Relaxed surfaces of Zr2MoN2 (P4/nmm)

Miller indices refer to the conventional cell with roughly a = 3.2 Å, c = 12.4 Å. A slab's termination, or an adsorbate's site, needn't be the most stable one. Unless it was free, the lattice is the bulk crystal's, which may come from another functional.

A (001) slab with N added as an adsorbate (Mo8N17Zr16), relaxed in r2SCAN with the first 20 atoms held:
41
Lattice="6.4724 0 0 0 6.4724 0 0 0 25.0845" pbc="T T F"
N 2.427 2.427 6.25
N 5.663 2.427 6.25
N 2.427 5.663 6.25
N 5.663 5.663 6.25
Zr 0.809 0.809 6.388
Zr 4.045 0.809 6.388
Zr 0.809 4.045 6.388
Zr 4.045 4.045 6.388
N 0.809 0.809 8.45
N 4.045 0.809 8.45
N 0.809 4.045 8.45
N 4.045 4.045 8.45
Zr 2.427 2.427 8.656
Zr 5.663 2.427 8.656
Zr 2.427 5.663 8.656
Zr 5.663 5.663 8.656
Mo 0.809 0.809 10.597
Mo 4.045 0.809 10.597
Mo 0.809 4.045 10.597
Mo 4.045 4.045 10.597
Mo 2.427 2.431 11.958
Mo 5.663 2.437 11.962
Mo 2.427 5.66 11.958
Mo 5.663 5.653 11.962
Zr 0.841 0.809 13.923
Zr 4.014 0.809 13.923
Zr 0.861 4.045 13.96
Zr 3.993 4.045 13.96
N 5.663 2.447 14.105
N 5.663 5.644 14.105
N 2.427 2.438 14.181
N 2.427 5.652 14.181
N 0.651 0.809 16.103
N 4.203 0.809 16.103
Zr 5.663 2.421 16.17
Zr 5.663 5.67 16.17
N 0.797 4.045 16.38
N 4.057 4.045 16.38
Zr 2.427 2.303 16.579
Zr 2.427 5.787 16.579
N 2.427 0.809 17.901
